Relaxed structures from a DFT study of these cases:
- a 2-atom Mo cluster on θ-TaN(0001), with a full layer of NH in the places of the next N
- a single Mo adatom on θ-TaN(0001), with a full layer of NH in the places of the next N
- a 3-atom Mo cluster on θ-TaN(0001), with a full layer of NH in the places of the next N
- a 4-atom Mo cluster on θ-TaN(0001), with a full layer of NH in the places of the next N
- a 5-atom Mo cluster on θ-TaN(0001), with a full layer of NH in the places of the next N
- a 6-atom Mo cluster on θ-TaN(0001), with a full layer of NH in the places of the next N

They can include metastable forms and reference structures, such as a clean host or a free molecule. Learned potentials proposed many of the starting structures, and made any amorphous part.

A slab (H12MoN48Ta48, net moment 2.1 μB), relaxed in PBEsol with the first 36 atoms held:
109
Lattice="10.1499 0 0 -5.0749 8.79 0 0 0 29.4" pbc="T T F"
Ta 0 0 2
Ta 5.075 0 2
Ta 2.537 1.465 2
Ta 7.612 1.465 2
Ta 0 2.93 2
Ta 5.075 2.93 2
Ta -2.538 4.395 2
Ta 2.537 4.395 2
Ta 0 5.86 2
Ta 5.075 5.86 2
Ta -2.538 7.325 2
Ta 2.537 7.325 2
N 3.383 0 3.44
N 8.458 0 3.44
N 0.846 1.465 3.44
N 5.921 1.465 3.44
N -1.692 2.93 3.44
N 3.383 2.93 3.44
N 0.846 4.395 3.44
N 5.921 4.395 3.44
N -1.692 5.86 3.44
N 3.383 5.86 3.44
N -4.229 7.325 3.44
N 0.846 7.325 3.44
Ta 0 0 4.88
Ta 5.075 0 4.88
Ta 2.537 1.465 4.88
Ta 7.612 1.465 4.88
Ta 0 2.93 4.88
Ta 5.075 2.93 4.88
Ta -2.538 4.395 4.88
Ta 2.537 4.395 4.88
Ta 0 5.86 4.88
Ta 5.075 5.86 4.88
Ta -2.538 7.325 4.88
Ta 2.537 7.325 4.88
N 3.384 0 6.308
N 8.459 0.001 6.313
N 0.844 1.465 6.314
N 5.923 1.465 6.313
N -1.691 2.929 6.313
N 3.384 2.93 6.308
N 0.844 4.392 6.313
N 5.92 4.396 6.308
N -1.693 5.86 6.308
N 3.382 5.86 6.308
N -4.231 7.328 6.313
N 0.846 7.324 6.308
Ta -0.002 0.003 7.764
Ta 2.536 1.465 7.754
Ta 7.616 1.465 7.764
Ta -0.002 2.927 7.764
Ta 5.077 2.931 7.755
Ta -2.537 4.394 7.754
Ta 2.537 4.392 7.755
Ta -0.003 5.858 7.755
Ta 5.072 5.862 7.755
Ta -2.538 7.328 7.755
Ta 2.538 7.326 7.755
Ta 0.002 8.789 7.755
N 3.392 0.009 9.157
N 8.46 0.003 9.17
N 0.842 1.465 9.17
N 5.934 1.465 9.171
N -1.69 2.927 9.17
N 3.392 2.922 9.157
N 0.839 4.384 9.171
N 5.923 4.407 9.157
N -1.704 5.864 9.157
N 3.371 5.856 9.157
N -4.236 7.337 9.171
N 0.848 7.313 9.157
Ta 2.568 1.465 10.602
Ta 7.582 1.465 10.64
Ta 5.084 2.932 10.613
Ta 0.015 2.956 10.64
Ta -2.553 4.421 10.602
Ta 2.535 4.386 10.613
Ta -0.007 5.853 10.613
Ta 5.068 5.867 10.613
Ta -2.54 7.334 10.613
Ta 2.522 7.299 10.602
Ta -5.06 8.764 10.64
Ta 0.009 8.788 10.613
N 3.397 -0.001 11.849
N 3.397 2.931 11.849
N 5.913 4.407 11.849
N 3.377 5.848 11.849
N -1.698 5.873 11.849
N 0.838 7.314 11.849
N 5.899 1.465 11.864
N 0.857 4.414 11.864
N -4.218 7.306 11.864
N 0.91 1.465 11.997
N -1.724 2.986 11.997
N 3.351 8.734 11.998
H 1.717 1.463 12.664
H -2.127 3.686 12.664
H 2.952 8.035 12.667
Mo -0.846 1.465 12.845
H 5.88 1.466 12.884
H 3.442 2.954 12.869
H 0.866 4.431 12.884
H 5.871 4.435 12.869
H 3.373 5.797 12.869
H -1.701 5.923 12.869
H -4.208 7.29 12.884
H 0.796 7.286 12.869
H -1.632 8.767 12.869

A slab (H12MoN48Ta48, net moment 2.1 μB), relaxed in PBEsol with the first 36 atoms held:
109
Lattice="10.1499 0 0 -5.0749 8.79 0 0 0 29.4" pbc="T T F"
Ta 0 0 2
Ta 5.075 0 2
Ta 2.537 1.465 2
Ta 7.612 1.465 2
Ta 0 2.93 2
Ta 5.075 2.93 2
Ta -2.538 4.395 2
Ta 2.537 4.395 2
Ta 0 5.86 2
Ta 5.075 5.86 2
Ta -2.538 7.325 2
Ta 2.537 7.325 2
N 3.383 0 3.44
N 8.458 0 3.44
N 0.846 1.465 3.44
N 5.921 1.465 3.44
N -1.692 2.93 3.44
N 3.383 2.93 3.44
N 0.846 4.395 3.44
N 5.921 4.395 3.44
N -1.692 5.86 3.44
N 3.383 5.86 3.44
N -4.229 7.325 3.44
N 0.846 7.325 3.44
Ta 0 0 4.88
Ta 5.075 0 4.88
Ta 2.537 1.465 4.88
Ta 7.612 1.465 4.88
Ta 0 2.93 4.88
Ta 5.075 2.93 4.88
Ta -2.538 4.395 4.88
Ta 2.537 4.395 4.88
Ta 0 5.86 4.88
Ta 5.075 5.86 4.88
Ta -2.538 7.325 4.88
Ta 2.537 7.325 4.88
N 3.383 -0.001 6.308
N 8.457 0.003 6.313
N 0.846 1.466 6.308
N 5.921 1.466 6.314
N 3.386 2.93 6.313
N 8.456 2.93 6.314
N 0.846 4.395 6.308
N 5.921 4.394 6.314
N -1.693 5.858 6.313
N 3.383 5.861 6.308
N -4.23 7.326 6.308
N 0.845 7.325 6.308
Ta -0.001 0.003 7.755
Ta 5.075 0.001 7.755
Ta 2.54 1.464 7.755
Ta 7.61 1.468 7.764
Ta -0.002 2.93 7.755
Ta 5.078 2.93 7.764
Ta 2.54 4.396 7.755
Ta 7.61 4.392 7.764
Ta -0.001 5.857 7.755
Ta 5.075 5.859 7.755
Ta -2.54 7.323 7.755
Ta 2.535 7.326 7.755
N 8.451 0.011 9.172
N 0.855 1.473 9.157
N 5.922 1.468 9.17
N 3.396 2.93 9.172
N 8.455 2.93 9.171
N 0.855 4.386 9.157
N 5.922 4.393 9.17
N -1.698 5.849 9.171
N 3.386 5.872 9.157
N 0.834 7.322 9.157
N 5.909 7.329 9.157
N -1.689 8.778 9.157
Ta -0.003 0.009 10.613
Ta 7.628 1.438 10.641
Ta 2.546 1.463 10.613
Ta 0.03 2.93 10.602
Ta 5.044 2.93 10.641
Ta -2.522 4.422 10.641
Ta 2.547 4.397 10.614
Ta -0.003 5.851 10.614
Ta 5.06 5.886 10.602
Ta -2.545 7.318 10.614
Ta 2.531 7.332 10.613
Ta -0.015 8.764 10.602
N 0.86 1.464 11.85
N 0.86 4.397 11.85
N 3.376 5.872 11.85
N -4.235 7.338 11.85
N 0.84 7.313 11.85
N -1.7 8.779 11.85
N 3.361 2.931 11.864
N -1.681 5.88 11.865
N 3.394 8.772 11.864
N 5.888 1.408 11.998
N -1.626 2.93 11.998
N 5.888 4.452 11.998
H 5.485 0.711 12.666
H -0.821 2.93 12.667
H 5.484 5.149 12.667
Mo 6.766 2.93 12.843
H 0.905 1.441 12.869
H 3.341 2.929 12.885
H 0.905 4.418 12.869
H -1.671 5.896 12.885
H 3.333 5.899 12.869
H 0.836 7.262 12.869
H -4.239 7.388 12.869
H -1.742 8.75 12.869
H 3.404 8.753 12.885

A slab (H12MoN48Ta48), relaxed in PBEsol with the first 36 atoms held:
109
Lattice="10.1499 0 0 -5.0749 8.79 0 0 0 29.4" pbc="T T F"
Ta 0 0 2
Ta 5.075 0 2
Ta 2.537 1.465 2
Ta 7.612 1.465 2
Ta 0 2.93 2
Ta 5.075 2.93 2
Ta -2.538 4.395 2
Ta 2.537 4.395 2
Ta 0 5.86 2
Ta 5.075 5.86 2
Ta -2.538 7.325 2
Ta 2.537 7.325 2
N 3.383 0 3.44
N 8.458 0 3.44
N 0.846 1.465 3.44
N 5.921 1.465 3.44
N -1.692 2.93 3.44
N 3.383 2.93 3.44
N 0.846 4.395 3.44
N 5.921 4.395 3.44
N -1.692 5.86 3.44
N 3.383 5.86 3.44
N -4.229 7.325 3.44
N 0.846 7.325 3.44
Ta 0 0 4.88
Ta 5.075 0 4.88
Ta 2.537 1.465 4.88
Ta 7.612 1.465 4.88
Ta 0 2.93 4.88
Ta 5.075 2.93 4.88
Ta -2.538 4.395 4.88
Ta 2.537 4.395 4.88
Ta 0 5.86 4.88
Ta 5.075 5.86 4.88
Ta -2.538 7.325 4.88
Ta 2.537 7.325 4.88
N 3.384 0.002 6.311
N 8.458 0.001 6.31
N 0.847 1.464 6.31
N 5.922 1.466 6.31
N -1.691 2.928 6.311
N 3.384 2.929 6.31
N 0.845 4.393 6.309
N 5.922 4.393 6.307
N -1.692 5.86 6.309
N 3.378 5.86 6.307
N -4.228 7.327 6.307
N 0.845 7.327 6.309
Ta 5.071 5.86 7.741
Ta 0.001 -0.001 7.762
Ta 5.076 0.002 7.761
Ta 2.537 1.465 7.763
Ta 7.612 1.465 7.763
Ta 0.001 2.928 7.761
Ta 5.076 2.93 7.762
Ta -2.537 4.393 7.755
Ta 2.536 4.391 7.756
Ta -0.003 5.86 7.756
Ta -2.537 7.327 7.755
Ta 2.536 7.329 7.756
N 5.927 4.409 9.138
N 3.382 5.86 9.146
N 5.927 7.311 9.137
N 8.466 0.003 9.166
N 0.84 1.46 9.17
N 5.915 1.47 9.17
N -1.697 2.939 9.17
N 3.391 2.926 9.166
N 0.845 4.402 9.162
N -1.699 5.86 9.152
N 0.845 7.318 9.162
N -1.697 8.781 9.17
Ta 5.071 0 10.622
Ta 2.535 1.461 10.626
Ta 7.609 1.469 10.626
Ta -0.003 2.93 10.622
Ta 5.087 2.951 10.643
Ta -2.523 4.388 10.619
Ta 2.539 4.394 10.612
Ta 0.013 5.86 10.61
Ta 5.039 5.86 10.572
Ta -2.524 7.331 10.62
Ta 2.539 7.326 10.612
Ta -5.063 8.769 10.644
N 8.447 0.002 11.849
N 3.372 2.928 11.848
N 0.847 4.394 11.848
N 3.343 5.86 11.828
N 0.847 7.326 11.847
N 3.391 0.01 11.856
N 0.846 1.468 11.852
N 5.921 1.462 11.852
N -1.684 2.92 11.856
N 5.875 4.394 11.929
N 5.874 7.326 11.928
N -1.706 5.859 11.959
H -0.974 5.857 12.694
H 3.481 5.861 12.84
H 0.83 1.446 12.872
H 5.905 1.484 12.872
H 8.445 2.943 12.876
H 3.403 2.955 12.868
H 0.899 4.38 12.867
Mo 6.593 5.859 12.855
H 0.899 7.34 12.867
H -1.704 8.779 12.877
H 3.403 8.764 12.868
H 5.488 5.863 14.213
H -2.645 5.846 14.376

A slab (H12MoN48Ta48, net moment 6.7 μB), relaxed in r2SCAN+rVV10 with the first 36 atoms held:
109
Lattice="10.1499 0 0 -5.0749 8.79 0 0 0 29.4" pbc="T T F"
Ta 0 0 2
Ta 5.075 0 2
Ta 2.537 1.465 2
Ta 7.612 1.465 2
Ta 0 2.93 2
Ta 5.075 2.93 2
Ta -2.538 4.395 2
Ta 2.537 4.395 2
Ta 0 5.86 2
Ta 5.075 5.86 2
Ta -2.538 7.325 2
Ta 2.537 7.325 2
N 3.383 0 3.44
N 8.458 0 3.44
N 0.846 1.465 3.44
N 5.921 1.465 3.44
N -1.692 2.93 3.44
N 3.383 2.93 3.44
N 0.846 4.395 3.44
N 5.921 4.395 3.44
N -1.692 5.86 3.44
N 3.383 5.86 3.44
N -4.229 7.325 3.44
N 0.846 7.325 3.44
Ta 0 0 4.88
Ta 5.075 0 4.88
Ta 2.537 1.465 4.88
Ta 7.612 1.465 4.88
Ta 0 2.93 4.88
Ta 5.075 2.93 4.88
Ta -2.538 4.395 4.88
Ta 2.537 4.395 4.88
Ta 0 5.86 4.88
Ta 5.075 5.86 4.88
Ta -2.538 7.325 4.88
Ta 2.537 7.325 4.88
N 3.384 0 6.314
N 8.459 0.002 6.319
N 0.843 1.465 6.319
N 5.924 1.465 6.318
N -1.691 2.928 6.319
N 3.383 2.93 6.314
N 0.844 4.392 6.318
N 5.921 4.396 6.314
N -1.692 5.86 6.314
N 3.382 5.86 6.314
N -4.231 7.328 6.318
N 0.846 7.324 6.314
Ta -0.002 0.003 7.777
Ta 2.536 1.465 7.766
Ta 7.616 1.465 7.777
Ta -0.002 2.927 7.777
Ta 5.078 2.931 7.766
Ta -2.537 4.394 7.766
Ta 2.537 4.392 7.766
Ta -0.003 5.858 7.766
Ta 5.072 5.862 7.766
Ta -2.538 7.328 7.766
Ta 2.538 7.326 7.766
Ta 0.003 8.789 7.766
N 3.39 0.008 9.172
N 8.46 0.004 9.19
N 0.842 1.465 9.19
N 5.936 1.465 9.187
N -1.69 2.927 9.19
N 3.39 2.922 9.172
N 0.838 4.382 9.187
N 5.924 4.405 9.172
N -1.702 5.862 9.172
N 3.372 5.858 9.172
N -4.237 7.339 9.187
N 0.85 7.315 9.172
Ta 2.564 1.465 10.624
Ta 5.083 2.931 10.636
Ta -2.551 4.418 10.624
Ta 2.534 4.386 10.636
Ta -0.006 5.853 10.636
Ta 5.069 5.867 10.636
Ta -2.541 7.333 10.636
Ta 2.524 7.303 10.625
Ta 0.008 8.788 10.636
Ta 7.577 1.465 10.666
Ta 0.017 2.961 10.667
Ta -5.057 8.759 10.666
N 5.893 1.465 11.89
N 3.394 2.931 11.873
N 0.859 4.419 11.89
N 5.913 4.404 11.873
N 3.379 5.85 11.873
N -1.696 5.87 11.873
N -4.215 7.301 11.89
N 0.839 7.316 11.873
N -1.681 8.788 11.873
N 0.905 1.464 12.054
N 8.427 2.981 12.054
N 3.354 8.74 12.053
H 1.685 1.457 12.726
H 8.032 3.654 12.726
H 2.964 8.064 12.725
Mo -0.846 1.466 12.943
H 5.863 1.466 12.901
H 3.435 2.954 12.884
H 0.874 4.445 12.902
H 5.872 4.428 12.884
H 3.376 5.802 12.884
H -1.697 5.917 12.884
H -4.199 7.275 12.901
H 0.799 7.29 12.884
H -1.639 8.765 12.884

A slab (H12MoN48Ta48, net moment 2.4 μB), relaxed in RPBE with the first 36 atoms held:
109
Lattice="10.1499 0 0 -5.0749 8.79 0 0 0 29.4" pbc="T T F"
Ta 0 0 2
Ta 5.075 0 2
Ta 2.537 1.465 2
Ta 7.612 1.465 2
Ta 0 2.93 2
Ta 5.075 2.93 2
Ta -2.538 4.395 2
Ta 2.537 4.395 2
Ta 0 5.86 2
Ta 5.075 5.86 2
Ta -2.538 7.325 2
Ta 2.537 7.325 2
N 3.383 0 3.44
N 8.458 0 3.44
N 0.846 1.465 3.44
N 5.921 1.465 3.44
N -1.692 2.93 3.44
N 3.383 2.93 3.44
N 0.846 4.395 3.44
N 5.921 4.395 3.44
N -1.692 5.86 3.44
N 3.383 5.86 3.44
N -4.229 7.325 3.44
N 0.846 7.325 3.44
Ta 0 0 4.88
Ta 5.075 0 4.88
Ta 2.537 1.465 4.88
Ta 7.612 1.465 4.88
Ta 0 2.93 4.88
Ta 5.075 2.93 4.88
Ta -2.538 4.395 4.88
Ta 2.537 4.395 4.88
Ta 0 5.86 4.88
Ta 5.075 5.86 4.88
Ta -2.538 7.325 4.88
Ta 2.537 7.325 4.88
N 3.384 0 6.335
N 8.459 0.002 6.341
N 0.844 1.465 6.341
N 5.924 1.465 6.34
N -1.691 2.928 6.341
N 3.384 2.93 6.335
N 0.844 4.392 6.34
N 5.921 4.396 6.335
N -1.692 5.86 6.335
N 3.382 5.86 6.335
N -4.231 7.328 6.34
N 0.846 7.324 6.335
Ta -0.002 0.003 7.821
Ta 2.536 1.465 7.81
Ta 7.616 1.465 7.821
Ta -0.002 2.927 7.821
Ta 5.078 2.931 7.81
Ta -2.537 4.394 7.81
Ta 2.537 4.392 7.81
Ta -0.002 5.858 7.81
Ta 5.072 5.862 7.81
Ta -2.538 7.328 7.81
Ta 2.538 7.326 7.81
Ta 0.003 8.789 7.81
N 3.391 0.009 9.238
N 3.391 2.922 9.238
N 5.924 4.406 9.238
N -1.703 5.862 9.238
N 3.372 5.858 9.238
N 0.849 7.314 9.238
N 8.46 0.004 9.255
N 0.841 1.465 9.255
N 5.936 1.465 9.254
N -1.69 2.926 9.255
N 0.838 4.381 9.254
N -4.237 7.339 9.254
Ta 2.564 1.465 10.711
Ta 5.084 2.932 10.723
Ta -2.551 4.418 10.711
Ta 2.534 4.386 10.723
Ta -0.007 5.853 10.723
Ta 5.068 5.867 10.723
Ta -2.541 7.334 10.723
Ta 2.524 7.302 10.711
Ta 0.009 8.788 10.723
Ta 7.582 1.465 10.76
Ta 0.015 2.956 10.76
Ta -5.06 8.764 10.76
N 5.895 1.465 12.002
N 3.396 2.931 11.983
N 0.859 4.417 12.002
N 5.913 4.406 11.983
N 3.378 5.848 11.983
N -1.697 5.872 11.983
N -4.216 7.303 12.002
N 0.838 7.314 11.983
N -1.679 8.789 11.983
N 0.911 1.465 12.177
N -1.724 2.987 12.177
N 3.35 8.733 12.177
H 1.707 1.465 12.84
H -2.122 3.676 12.84
H 2.953 8.044 12.841
H 5.861 1.465 13.019
H 3.441 2.954 13
H 0.876 4.447 13.019
H 5.871 4.433 13
H 3.375 5.798 13
H -1.7 5.922 13
H -4.199 7.273 13.019
H 0.796 7.287 13
H -1.634 8.766 13
Mo -0.846 1.465 13.052

A slab (H12Mo2N48Ta48, net moment 1.4 μB), relaxed in PBEsol with the first 36 atoms held:
110
Lattice="10.1499 0 0 -5.0749 8.79 0 0 0 29.4" pbc="T T F"
Ta 0 0 2
Ta 5.075 0 2
Ta 2.537 1.465 2
Ta 7.612 1.465 2
Ta 0 2.93 2
Ta 5.075 2.93 2
Ta -2.538 4.395 2
Ta 2.537 4.395 2
Ta 0 5.86 2
Ta 5.075 5.86 2
Ta -2.538 7.325 2
Ta 2.537 7.325 2
N 3.383 0 3.44
N 8.458 0 3.44
N 0.846 1.465 3.44
N 5.921 1.465 3.44
N -1.692 2.93 3.44
N 3.383 2.93 3.44
N 0.846 4.395 3.44
N 5.921 4.395 3.44
N -1.692 5.86 3.44
N 3.383 5.86 3.44
N -4.229 7.325 3.44
N 0.846 7.325 3.44
Ta 0 0 4.88
Ta 5.075 0 4.88
Ta 2.537 1.465 4.88
Ta 7.612 1.465 4.88
Ta 0 2.93 4.88
Ta 5.075 2.93 4.88
Ta -2.538 4.395 4.88
Ta 2.537 4.395 4.88
Ta 0 5.86 4.88
Ta 5.075 5.86 4.88
Ta -2.538 7.325 4.88
Ta 2.537 7.325 4.88
N 3.385 0 6.305
N 8.457 0 6.318
N 0.842 1.465 6.312
N 5.926 1.466 6.313
N 3.382 2.933 6.307
N 8.456 2.927 6.316
N 0.845 4.393 6.312
N 5.92 4.397 6.312
N -1.693 5.857 6.307
N 3.381 5.863 6.316
N 0.851 7.324 6.313
N 5.917 7.325 6.312
Ta 2.536 1.467 7.742
Ta -2.539 7.323 7.742
Ta 5.08 0 7.75
Ta 10.146 0 7.759
Ta 7.615 1.463 7.774
Ta -0.005 2.929 7.762
Ta 5.074 2.931 7.752
Ta 2.535 4.398 7.757
Ta 7.61 4.392 7.757
Ta -0.001 5.859 7.752
Ta 5.07 5.861 7.762
Ta 2.54 7.328 7.774
N 3.397 0 9.148
N 8.462 0 9.206
N 0.847 1.473 9.155
N 5.927 1.471 9.166
N 3.375 2.929 9.15
N 8.451 2.922 9.179
N 0.838 4.378 9.17
N 5.913 4.411 9.17
N -1.7 5.861 9.15
N 3.377 5.868 9.179
N 0.852 7.319 9.166
N 5.922 7.317 9.155
Ta 0.09 0 10.599
Ta 5.065 0 10.604
Ta 2.561 1.46 10.579
Ta 5.056 2.945 10.601
Ta 2.518 4.396 10.613
Ta 7.593 4.394 10.613
Ta -0.019 5.845 10.601
Ta -2.514 7.33 10.579
Ta 7.566 1.467 10.673
Ta 0.001 2.941 10.65
Ta 5.076 5.849 10.651
Ta 2.49 7.323 10.673
N 3.384 0 11.833
N 3.374 2.932 11.844
N -1.701 5.857 11.844
N 5.849 1.499 11.85
N 0.841 4.41 11.861
N 5.916 4.38 11.861
N 0.774 7.291 11.85
N 0.917 1.493 11.969
N 8.435 2.944 11.974
N 3.36 5.846 11.974
N -4.157 7.298 11.97
N 7.863 0 12.304
H 1.621 1.464 12.739
H -3.455 7.327 12.741
H 3.441 0 12.853
H 7.037 0 12.932
Mo 9.38 1.183 12.943
H 5.799 1.586 12.867
H 3.41 2.905 12.865
H -1.908 3.43 12.865
H 0.832 4.413 12.882
H 5.907 4.377 12.883
H 3.167 5.362 12.865
H -1.665 5.885 12.865
H 0.724 7.204 12.867
Mo 4.306 7.608 12.942

A slab (H12Mo2N48Ta48), relaxed in PBEsol with the first 36 atoms held:
110
Lattice="10.1499 0 0 -5.0749 8.79 0 0 0 29.4" pbc="T T F"
Ta 0 0 2
Ta 5.075 0 2
Ta 2.537 1.465 2
Ta 7.612 1.465 2
Ta 0 2.93 2
Ta 5.075 2.93 2
Ta -2.538 4.395 2
Ta 2.537 4.395 2
Ta 0 5.86 2
Ta 5.075 5.86 2
Ta -2.538 7.325 2
Ta 2.537 7.325 2
N 3.383 0 3.44
N 8.458 0 3.44
N 0.846 1.465 3.44
N 5.921 1.465 3.44
N -1.692 2.93 3.44
N 3.383 2.93 3.44
N 0.846 4.395 3.44
N 5.921 4.395 3.44
N -1.692 5.86 3.44
N 3.383 5.86 3.44
N -4.229 7.325 3.44
N 0.846 7.325 3.44
Ta 0 0 4.88
Ta 5.075 0 4.88
Ta 2.537 1.465 4.88
Ta 7.612 1.465 4.88
Ta 0 2.93 4.88
Ta 5.075 2.93 4.88
Ta -2.538 4.395 4.88
Ta 2.537 4.395 4.88
Ta 0 5.86 4.88
Ta 5.075 5.86 4.88
Ta -2.538 7.325 4.88
Ta 2.537 7.325 4.88
N 3.382 0.002 6.311
N 0.843 1.468 6.316
N 5.919 1.462 6.306
N -1.686 2.929 6.313
N 3.379 2.93 6.312
N 0.844 4.395 6.318
N 5.922 4.395 6.305
N -1.686 5.861 6.313
N 3.379 5.86 6.312
N -4.231 7.328 6.307
N 0.843 7.322 6.316
N 3.382 8.788 6.311
Ta 5.073 2.929 7.741
Ta 5.073 5.861 7.741
Ta 10.147 0.003 7.757
Ta 2.532 1.465 7.762
Ta 7.612 1.464 7.752
Ta 0.003 2.932 7.774
Ta -2.531 4.395 7.75
Ta 2.532 4.395 7.759
Ta 0.003 5.857 7.774
Ta -2.538 7.325 7.752
Ta 2.532 7.324 7.762
Ta -0.003 8.787 7.757
N 5.913 1.468 9.149
N 5.933 4.395 9.147
N 5.913 7.322 9.149
N 3.374 0.017 9.169
N 0.839 1.472 9.179
N -1.685 2.925 9.166
N 3.384 2.922 9.155
N 0.848 4.395 9.201
N -1.685 5.865 9.166
N 3.384 5.867 9.155
N 0.839 7.318 9.179
N 3.374 8.773 9.169
Ta 5.057 0 10.611
Ta 10.132 0 10.611
Ta 2.538 1.454 10.649
Ta 7.593 1.451 10.6
Ta 5.099 2.936 10.579
Ta 2.625 4.395 10.598
Ta 7.603 4.395 10.602
Ta 5.099 5.854 10.579
Ta -2.557 7.339 10.6
Ta 2.538 7.336 10.649
Ta -0.046 2.93 10.678
Ta -0.046 5.861 10.678
N 5.91 1.463 11.842
N 5.922 4.395 11.834
N -1.766 5.895 11.85
N 5.911 7.328 11.842
N 8.453 0.013 11.86
N 8.384 2.896 11.85
N -1.697 8.778 11.86
N 0.819 1.446 11.964
N 3.445 2.902 11.962
N 3.445 5.888 11.962
N 0.819 7.345 11.964
N 0.239 4.396 12.313
H 4.163 2.968 12.717
H 4.162 5.819 12.718
H 8.447 0.02 12.881
H 0.633 0.989 12.87
H 5.943 1.489 12.863
H 8.335 2.813 12.867
H 5.995 4.396 12.854
H -1.815 5.978 12.867
H -4.207 7.302 12.863
H 0.633 7.804 12.869
H -1.702 8.769 12.881
Mo 1.775 3.248 12.971
H -0.579 4.395 12.952
Mo 1.775 5.545 12.97

A slab (H12Mo2N48Ta48, net moment 2.8 μB), relaxed in PBEsol with the first 36 atoms held:
110
Lattice="10.1499 0 0 -5.0749 8.79 0 0 0 29.4" pbc="T T F"
Ta 0 0 2
Ta 5.075 0 2
Ta 2.537 1.465 2
Ta 7.612 1.465 2
Ta 0 2.93 2
Ta 5.075 2.93 2
Ta -2.538 4.395 2
Ta 2.537 4.395 2
Ta 0 5.86 2
Ta 5.075 5.86 2
Ta -2.538 7.325 2
Ta 2.537 7.325 2
N 3.383 0 3.44
N 8.458 0 3.44
N 0.846 1.465 3.44
N 5.921 1.465 3.44
N -1.692 2.93 3.44
N 3.383 2.93 3.44
N 0.846 4.395 3.44
N 5.921 4.395 3.44
N -1.692 5.86 3.44
N 3.383 5.86 3.44
N -4.229 7.325 3.44
N 0.846 7.325 3.44
Ta 0 0 4.88
Ta 5.075 0 4.88
Ta 2.537 1.465 4.88
Ta 7.612 1.465 4.88
Ta 0 2.93 4.88
Ta 5.075 2.93 4.88
Ta -2.538 4.395 4.88
Ta 2.537 4.395 4.88
Ta 0 5.86 4.88
Ta 5.075 5.86 4.88
Ta -2.538 7.325 4.88
Ta 2.537 7.325 4.88
N 3.382 0 6.308
N 0.846 1.464 6.308
N 5.921 1.466 6.308
N 3.382 2.931 6.311
N 8.457 2.929 6.308
N 0.846 4.396 6.311
N 5.921 4.395 6.308
N -1.691 5.86 6.311
N 3.382 5.86 6.311
N -4.229 7.326 6.308
N 0.846 7.324 6.311
N 3.382 8.789 6.311
Ta 5.075 0 7.755
Ta 2.535 1.467 7.757
Ta 7.61 1.463 7.757
Ta 0 2.93 7.755
Ta 5.074 2.933 7.757
Ta -2.535 4.394 7.757
Ta 2.536 4.398 7.761
Ta 0.003 5.86 7.761
Ta 5.075 5.86 7.755
Ta -2.534 7.326 7.757
Ta 2.536 7.322 7.761
Ta 5.074 8.787 7.757
N 3.386 0.01 9.158
N 0.836 1.462 9.158
N 5.911 1.468 9.158
N 3.375 2.945 9.169
N 8.46 2.92 9.158
N 0.847 4.398 9.164
N 5.928 4.402 9.158
N -1.675 5.86 9.169
N 3.38 5.86 9.164
N -4.222 7.318 9.158
N 0.847 7.322 9.163
N 3.375 8.775 9.169
Ta 5.063 0.021 10.603
Ta 2.532 1.473 10.617
Ta 7.607 1.458 10.617
Ta -0.012 2.909 10.603
Ta 5.071 2.939 10.617
Ta -2.528 4.394 10.617
Ta 2.548 4.377 10.635
Ta -0.022 5.86 10.635
Ta 5.099 5.86 10.603
Ta -2.528 7.326 10.617
Ta 2.548 7.344 10.635
Ta 5.071 8.782 10.617
N 0.843 1.456 11.85
N 8.451 2.923 11.85
N 3.376 0.007 11.85
N 8.47 0.021 11.86
N 5.918 1.475 11.85
N 3.395 2.909 11.86
N 5.93 4.393 11.85
N -1.716 5.86 11.86
N -4.22 7.328 11.85
N 0.83 4.368 11.97
N 3.414 5.86 11.97
N 0.83 7.352 11.97
H 0.433 3.681 12.648
H 4.21 5.861 12.646
H 0.432 8.041 12.645
H 3.341 0.037 12.87
H 0.835 1.41 12.87
H 5.91 1.52 12.87
H 3.381 2.934 12.881
H 8.416 2.893 12.87
H 5.973 4.377 12.87
H -1.688 5.86 12.881
H -4.177 7.343 12.87
H 3.381 8.786 12.881
Mo 1.692 5.861 13.017
Mo 1.691 5.862 15.167
